Relaxed structures: P42/mnm IrO2(110) on P6/mmm YSi2(10-10)

4 cells of IrO2(110) on 5 of YSi2(10-10), with [1-1-2] along [1-21-6]; the film is strained by +1.7% and −0.5% in the plane and +0.2% along its normal. The learned potential PET-MAD placed the film on the substrate, for up to three pairs of terminations. DFT then relaxed up to 6 Å on each side of the interface, with the rest of the substrate held and the rest of the film rigid, and the same atoms of each slab alone.

The interface (32 Ir, 64 O, 40 Si and 20 Y atoms), relaxed in r2SCAN+rVV10:
156
Lattice="-7.9507 4.0667 0 -3.9753 -8.1334 0 0 0 40.32" pbc="T T F"
Si -9.938 -4.069 7.318
Si -5.963 -4.069 7.318
Si -1.988 -4.069 7.318
Si -5.963 -0.002 7.318
Si -1.988 -0.002 7.318
Y -7.95 -6.099 8.403
Y -3.975 -6.099 8.403
Y -7.95 -2.033 8.403
Y -3.975 -2.033 8.403
Y -7.95 2.034 8.403
Si -9.937 -4.069 9.596
Si -5.961 -4.069 9.596
Si -9.937 -0.002 9.596
Si -5.961 -0.002 9.596
Si -1.986 -0.002 9.596
Si -5.962 -6.104 10.797
Si -9.937 -2.037 10.797
Si -5.962 -2.037 10.797
Si -1.987 -2.037 10.797
Si -5.962 2.03 10.797
Y -7.952 -4.068 11.998
Y -3.976 -4.068 11.998
Y -7.952 -0.001 11.998
Y -3.976 -0.001 11.998
Y -0.001 -0.001 11.998
Si -5.963 -6.1 13.113
Si -9.938 -2.033 13.113
Si -5.963 -2.033 13.113
Si -1.988 -2.033 13.113
Si -5.963 2.033 13.113
Si -9.938 -4.067 14.287
Si -5.963 -4.067 14.287
Si -1.988 -4.067 14.287
Si -5.963 0 14.287
Si -1.988 0 14.287
Y -3.932 1.991 15.346
Y -3.989 -6.12 15.38
Y -7.995 -2.07 15.423
Y -3.946 -2.065 15.356
Y -7.943 2.013 15.384
Si -5.989 -4.066 16.622
Si -2.232 -4.098 16.64
Si -5.725 -0.097 16.605
Si -1.941 -0.033 16.624
Si -9.759 -4.372 16.702
Si -10.079 -2.219 17.679
Si -6.009 -6.113 17.769
Si -1.965 -2.035 17.844
Si -5.77 -2.16 17.894
Si -5.381 1.725 18.068
Y -7.981 -0.176 18.366
Y -7.663 3.669 18.89
Y -3.794 -3.615 19.732
Si -5.037 -6.196 19.837
Y -7.784 -4.501 19.851
O -8.252 -1.97 19.87
Y -3.267 0.02 19.933
Si -10.008 -2.029 20.228
Si -6.088 0.864 20.235
Si -8.655 1.233 20.598
O -9.808 -3.659 20.821
Si -6.964 -1.441 20.863
O -0.74 -1.131 20.921
O -3.798 -1.826 21.008
O -4.618 -4.212 21.833
O -7.687 -5.201 21.896
Ir -5.76 -5.914 22.022
O -1.642 -3.21 22.073
O -2.942 0.542 22.1
Ir -2.71 -4.98 22.192
Ir -4.849 1.22 22.214
Ir -11.237 -4.359 22.325
Ir -5.365 -2.344 22.294
Ir -8.131 -3.27 22.419
Ir -2.308 -1.328 22.365
Ir -7.669 0.169 22.437
O -3.91 -6.551 22.46
O -6.653 1.911 22.612
O -8.806 -1.454 22.803
O -5.819 -0.45 22.845
O -9.758 -3.816 23.51
O -3.773 -1.891 23.546
O -0.792 -0.788 23.546
O -6.657 -3.001 23.62
O -5.796 -5.763 24.226
O -2.846 -4.685 24.27
O -4.742 1.377 24.285
O -7.826 0.43 24.389
O -3.691 -7.146 25.474
Ir -7.255 -6.279 25.485
Ir -4.301 -5.271 25.476
O -7.872 -4.411 25.522
Ir -9.757 -3.744 25.493
O -4.892 -3.396 25.545
Ir -6.771 -2.734 25.539
O -1.921 -2.37 25.528
O -8.66 -2.062 25.513
Ir -3.8 -1.715 25.502
O -5.679 -1.047 25.527
Ir -0.808 -0.698 25.5
Ir -9.28 -0.183 25.523
O -2.693 -0.03 25.466
Ir -6.266 0.845 25.519
O -6.872 2.717 25.533
O -5.782 -5.773 26.717
O -2.8 -4.757 26.717
O -7.769 0.327 26.717
O -4.788 1.344 26.717
O -9.756 -3.741 27.457
O -6.774 -2.724 27.457
O -3.793 -1.707 27.457
O -0.811 -0.691 27.457
O -3.898 -6.442 28.687
Ir -5.78 -5.776 28.684
O -7.664 -5.112 28.687
Ir -2.799 -4.759 28.684
Ir -11.246 -4.251 28.68
O -4.682 -4.095 28.687
Ir -8.265 -3.234 28.68
O -1.701 -3.078 28.687
Ir -5.283 -2.218 28.68
O -8.867 -1.359 28.687
Ir -2.302 -1.201 28.68
O -5.886 -0.342 28.687
Ir -7.768 0.324 28.684
O -2.904 0.674 28.687
Ir -4.786 1.341 28.684
O -6.67 2.005 28.687
O -9.753 -3.75 29.881
O -6.771 -2.733 29.881
O -3.79 -1.717 29.881
O -0.808 -0.7 29.881
O -5.782 -5.771 30.629
O -2.801 -4.755 30.629
O -7.77 0.329 30.629
O -4.789 1.346 30.629
Ir -9.761 -3.732 31.795
Ir -6.78 -2.715 31.795
Ir -3.798 -1.699 31.795
Ir -0.817 -0.682 31.795
O -3.69 -7.146 31.93
Ir -7.274 -6.274 31.883
Ir -4.293 -5.257 31.883
O -7.882 -4.386 31.918
O -4.9 -3.37 31.918
O -1.919 -2.353 31.918
O -8.659 -2.063 31.93
O -5.678 -1.046 31.93
Ir -9.262 -0.174 31.883
O -2.696 -0.029 31.93
Ir -6.281 0.843 31.883
O -6.888 2.73 31.918
O -5.788 -5.757 33.031
O -2.806 -4.74 33.031
O -7.776 0.343 33.031
O -4.794 1.36 33.031

The strained slab of P42/mnm IrO2(110) alone (32 Ir and 64 O atoms), relaxed in r2SCAN+rVV10:
96
Lattice="-7.9507 4.0667 0 -3.9753 -8.1334 0 0 0 25.6" pbc="T T F"
O -9.713 -3.747 6.854
O -6.731 -2.73 6.854
O -3.75 -1.714 6.854
O -0.768 -0.697 6.854
O -3.856 -6.44 8.01
O -7.618 -5.121 8.013
Ir -11.203 -4.256 8.022
O -4.637 -4.105 8.013
Ir -8.222 -3.239 8.022
O -1.655 -3.088 8.013
Ir -5.24 -2.222 8.022
O -8.825 -1.357 8.01
Ir -2.259 -1.206 8.022
O -5.844 -0.34 8.01
O -2.862 0.676 8.01
O -6.624 1.995 8.013
Ir -5.738 -5.78 8.102
Ir -2.756 -4.763 8.102
Ir -7.725 0.32 8.102
Ir -4.744 1.337 8.102
O -9.712 -3.752 9.256
O -6.73 -2.735 9.255
O -3.748 -1.718 9.255
O -0.767 -0.702 9.255
O -5.728 -5.809 10.012
O -2.746 -4.793 10.012
O -7.715 0.291 10.012
O -4.734 1.307 10.012
O -3.64 -7.167 11.209
Ir -7.224 -6.302 11.217
Ir -4.242 -5.285 11.217
O -7.825 -4.42 11.201
Ir -9.708 -3.759 11.205
O -4.844 -3.403 11.201
Ir -6.727 -2.743 11.205
O -1.862 -2.386 11.201
O -8.609 -2.084 11.209
Ir -3.745 -1.726 11.205
O -5.628 -1.067 11.209
Ir -0.763 -0.709 11.205
Ir -9.211 -0.202 11.217
O -2.646 -0.051 11.209
Ir -6.23 0.815 11.217
O -6.831 2.697 11.2
O -5.733 -5.792 12.43
O -2.752 -4.776 12.43
O -7.721 0.308 12.43
O -4.739 1.324 12.43
O -9.707 -3.76 13.17
O -6.726 -2.743 13.17
O -3.744 -1.726 13.17
O -0.763 -0.71 13.17
O -3.85 -6.462 14.4
Ir -5.732 -5.795 14.397
O -7.615 -5.131 14.4
Ir -2.75 -4.778 14.397
Ir -11.198 -4.27 14.393
O -4.634 -4.114 14.4
Ir -8.216 -3.253 14.393
O -1.652 -3.097 14.4
Ir -5.235 -2.237 14.393
O -8.819 -1.378 14.4
Ir -2.254 -1.22 14.393
O -5.838 -0.362 14.4
Ir -7.719 0.305 14.397
O -2.856 0.655 14.4
Ir -4.738 1.322 14.397
O -6.622 1.986 14.4
O -9.705 -3.769 15.594
O -6.723 -2.752 15.594
O -3.742 -1.736 15.594
O -0.76 -0.719 15.594
O -5.734 -5.79 16.342
O -2.753 -4.774 16.342
O -7.722 0.31 16.342
O -4.74 1.326 16.342
Ir -9.713 -3.751 17.507
Ir -6.732 -2.735 17.507
Ir -3.75 -1.718 17.507
Ir -0.769 -0.701 17.507
O -3.642 -7.165 17.643
Ir -7.226 -6.293 17.596
Ir -4.245 -5.276 17.596
O -7.834 -4.405 17.631
O -4.852 -3.389 17.631
O -1.871 -2.372 17.631
O -8.611 -2.082 17.643
O -5.63 -1.065 17.643
Ir -9.214 -0.193 17.596
O -2.648 -0.049 17.643
Ir -6.232 0.824 17.596
O -6.84 2.711 17.631
O -5.74 -5.776 18.744
O -2.758 -4.759 18.744
O -7.727 0.324 18.744
O -4.746 1.341 18.744
